Relaxed surfaces of Ca3BaO8 (P2/c)

Miller indices refer to the conventional cell with roughly a = 12.1 Å, b = 3.7 Å, c = 7.2 Å, beta = 91.7°. A slab's termination, or an adsorbate's site, needn't be the most stable one. Unless it was free, the lattice is the bulk crystal's, which may come from another functional.

A (100) slab (2 Ba, 6 Ca and 16 O atoms), relaxed in r2SCAN with the first 12 atoms held:
24
Lattice="3.7191 0 0 0 7.2632 0 0 0 25.9841" pbc="T T F"
O 0.425 3.599 10.763
O 3.294 7.231 10.763
Ca 1.42 1.45 11.279
Ca 2.3 5.081 11.279
O 3.294 2.932 11.794
O 0.425 6.564 11.794
O 1.427 1.654 13.626
O 2.292 5.286 13.626
Ca 3.286 3.122 14.164
Ca 0.433 6.753 14.164
O 2.267 0.977 14.657
O 1.452 4.609 14.657
O 2.29 1.913 7.857
O 1.429 5.544 7.857
Ca 0.473 3.401 8.418
Ca 3.246 7.033 8.418
O 1.46 1.269 8.931
O 2.259 4.901 8.931
O 3.715 3.072 16.535
O 0.004 6.703 16.535
Ba 1.87 1.253 17.303
Ba 1.849 4.885 17.303
O 3.712 3.069 18.024
O 0.007 6.701 18.024

A (012) slab (8 Ba, 24 Ca and 64 O atoms), relaxed in r2SCAN:
96
Lattice="10.3962 0 0 -0.2557 12.1301 0 0 0 24.693" pbc="T T F"
O 10.338 0.425 8.044
O 2.402 3.275 7.986
O 7.58 9.684 8.008
Ba 2.342 6.073 8.222
Ba 7.483 5.841 8.273
O 8.178 2.259 8.421
Ca 0.11 2.802 8.395
O 10.138 5.208 8.37
O 4.883 5.255 8.415
O 4.973 6.741 8.426
O 10.072 6.695 8.41
Ca 5.252 9.168 8.434
O 5.388 11.525 8.449
Ca 7.748 12.053 8.377
O 7.011 3.184 8.533
O 2.908 8.721 8.48
O 4.529 0.384 8.589
O 1.724 9.622 8.626
Ca 4.636 2.757 8.784
Ca 1.909 11.96 8.836
Ca 9.792 9.088 8.895
O 2.29 2.214 9.036
O 7.46 8.6 9.04
O 9.934 11.478 9.074
O 7.687 0.404 10.61
O 10.182 3.273 10.61
Ca 7.79 2.767 10.719
O 4.935 9.648 10.656
Ca 2.543 9.048 10.78
Ca 5.053 11.988 10.763
O 2.28 5.171 10.862
O 7.48 5.154 10.927
O 7.484 6.633 10.945
O 2.269 6.651 10.936
O 5.441 2.194 10.987
Ba 4.866 5.903 11.028
Ba 10.083 5.903 11.021
O 2.687 11.431 10.999
O 1.881 0.346 11.124
O 4.386 3.242 11.076
O 0.147 8.551 11.063
O 9.49 9.602 11.179
Ca 2.028 2.735 11.323
Ca 7.155 9.028 11.401
Ca 9.648 11.957 11.39
O 10.064 2.152 11.572
O 4.798 8.52 11.612
O 7.293 11.404 11.566
O 5.013 0.333 13.127
O 7.509 3.217 13.081
O 2.243 9.585 13.121
Ca 5.151 2.709 13.292
Ca 2.402 11.91 13.303
Ca -0.117 9.002 13.37
O 2.816 2.136 13.514
O 1.763 3.186 13.63
O 7.921 8.496 13.617
O 0.03 11.391 13.569
O 9.62 0.306 13.694
O 4.822 5.105 13.748
Ba 2.223 5.834 13.672
Ba 7.44 5.834 13.665
O 6.865 9.544 13.706
O 10.038 5.087 13.757
O 4.827 6.584 13.766
O 10.027 6.566 13.831
Ca 9.764 2.689 13.913
Ca 6.997 11.88 13.93
O 7.371 2.09 14.037
Ca 4.517 8.971 13.974
O 2.124 8.465 14.083
O 4.62 11.333 14.083
O 2.372 0.259 15.619
O 4.846 3.137 15.653
O 10.016 9.524 15.657
Ca 2.515 2.649 15.798
Ca 7.67 8.981 15.909
Ca 10.142 11.908 15.857
O 0.186 2.116 16.067
O 7.778 11.353 16.104
O 6.918 0.213 16.244
O 9.399 3.016 16.213
O 5.296 8.553 16.16
Ca 7.054 2.57 16.259
O 2.234 5.043 16.284
O 7.334 4.996 16.267
O 2.168 6.53 16.324
O 7.424 6.482 16.279
Ca 1.801 8.935 16.298
O 4.128 9.479 16.272
Ca 4.302 11.815 16.316
Ba 4.823 5.897 16.42
Ba 9.964 5.664 16.471
O 1.968 11.313 16.649
O 4.726 2.053 16.685
O 9.905 8.463 16.707
